Relaxed surfaces of CuAl (Pm-3m)

Miller indices refer to the conventional cell with roughly a = 3.0 Å. A slab's termination, or an adsorbate's site, needn't be the most stable one. Unless it was free, the lattice is the bulk crystal's, which may come from another functional.

A (110) slab (7 Al and 7 Cu atoms), relaxed in r2SCAN:
14
Lattice="2.9565 0 0 0 4.1811 0 0 0 26.6832" pbc="T T F"
Al 1.478 2.091 6.953
Cu 0 0 7.072
Al 1.478 0 9.122
Cu 0 2.091 9.162
Cu 0 0 11.249
Al 1.478 2.091 11.249
Al 1.478 0 13.342
Cu 0 2.091 13.342
Cu 0 0 15.434
Al 1.478 2.091 15.434
Cu 0 2.091 17.521
Al 1.478 0 17.561
Cu 0 0 19.611
Al 1.478 2.091 19.73

A (211) slab (13 Al and 13 Cu atoms), relaxed in r2SCAN with the first 10 atoms held:
26
Lattice="4.1811 0 0 0 5.1208 0 0 0 28.6237" pbc="T T F"
Al 0 0.853 11.898
Cu 0 3.414 11.898
Cu 2.091 1.707 13.105
Al 2.091 4.267 13.105
Cu 0 0 14.312
Al 0 2.56 14.312
Al 2.091 0.853 15.519
Cu 2.091 3.414 15.519
Cu 0 1.707 16.726
Al 0 4.267 16.726
Al 0 2.914 7.088
Cu 0 0.348 7.331
Al 2.091 1.46 8.016
Cu 2.091 4.058 7.99
Al 0 4.346 9.5
Cu 0 1.778 9.629
Cu 2.091 0.288 10.514
Al 2.091 2.82 10.573
Al 2.091 2.301 18.051
Cu 2.091 4.833 18.11
Cu 0 3.343 18.994
Al 0 0.774 19.124
Cu 2.091 1.063 20.634
Al 2.091 3.661 20.607
Cu 0 4.773 21.292
Al 0 2.206 21.536

A (221) slab (30 Al and 30 Cu atoms), relaxed in r2SCAN:
60
Lattice="6.6109 0 0 -2.6443 7.933 0 0 0 28.9223" pbc="T T F"
Cu 0.186 0.07 7.338
Al -0.625 6.359 7.54
Al 0.699 2.478 7.594
Cu 2.579 0.861 8.101
Cu 1.278 4.831 8.185
Al 1.906 7.247 8.287
Al 3.24 3.285 8.471
Cu 5.163 1.668 8.684
Cu 3.82 5.736 8.665
Al -0.851 4.124 9.264
Al 0.645 0.229 9.618
Cu 0.038 6.567 10.056
Cu 1.322 2.707 10.152
Al 3.319 1.108 10.445
Al 2.057 5.097 10.502
Cu 2.616 7.505 11.028
Cu 3.946 3.506 11.099
Al 5.913 1.973 11.414
Al 4.603 5.95 11.38
Cu -0.067 4.389 11.855
Cu 1.323 0.458 12.037
Al 1.962 2.902 12.548
Al 0.658 6.8 12.463
Cu 3.957 1.31 12.926
Cu 2.705 5.321 12.982
Al 4.634 3.726 13.492
Al 3.309 7.734 13.503
Cu -1.326 6.16 13.908
Cu 0.006 2.206 13.99
Al 1.983 0.661 14.461
Al 0.661 4.628 14.461
Cu 1.316 7.049 14.932
Cu 2.648 3.096 15.014
Al 4.624 1.522 15.42
Al 3.3 5.529 15.43
Cu 5.228 3.934 15.94
Cu 0.009 0.013 15.996
Al -0.639 6.354 16.375
Al 0.664 2.455 16.459
Cu 2.643 0.864 16.886
Cu 1.389 4.866 17.068
Al 3.33 3.305 17.542
Al 2.02 7.283 17.508
Cu 3.987 5.749 17.823
Cu 5.317 1.75 17.894
Al -0.734 4.158 18.42
Al 0.648 0.214 18.477
Cu 0 6.549 18.77
Cu 1.284 2.688 18.866
Al 3.321 1.094 19.304
Al 2.173 5.132 19.658
Cu 2.77 7.587 20.238
Cu 4.113 3.519 20.257
Al -1.918 5.971 20.451
Al -0.583 2.009 20.635
Cu 0.044 4.424 20.737
Cu 1.387 0.461 20.822
Al 0.623 6.777 21.328
Al 1.947 2.896 21.382
Cu 3.781 1.252 21.584

A (111) slab (18 Al and 18 Cu atoms), relaxed in r2SCAN:
36
Lattice="4.1811 0 0 0 7.2418 0 0 0 29.5023" pbc="T T F"
Al 0 7.222 7.165
Cu 2.091 5.983 7.913
Cu 0 2.34 8.057
Al 2.091 1.13 8.55
Al 0 4.855 8.618
Cu 2.091 3.576 9.136
Cu 0 0.028 9.819
Al 0 2.511 10.433
Al 2.091 5.954 10.397
Cu 2.091 1.187 11.243
Cu 0 4.901 11.398
Al 2.091 3.623 12.067
Al 0 0.036 12.245
Cu 0 2.479 13
Cu 2.091 5.999 13.07
Al 2.091 1.223 13.842
Al 0 4.833 13.939
Cu 0 0 14.751
Cu 2.091 3.621 14.751
Al 0 2.409 15.564
Al 2.091 6.019 15.661
Cu 2.091 1.243 16.432
Cu 0 4.763 16.502
Al 0 7.206 17.257
Al 2.091 3.618 17.435
Cu 0 2.341 18.104
Cu 2.091 6.055 18.259
Al 2.091 1.287 19.105
Al 0 4.73 19.069
Cu 0 7.214 19.683
Cu 2.091 3.666 20.366
Al 0 2.386 20.884
Al 2.091 6.112 20.953
Cu 0 4.902 21.445
Cu 2.091 1.259 21.589
Al 0 0.02 22.337
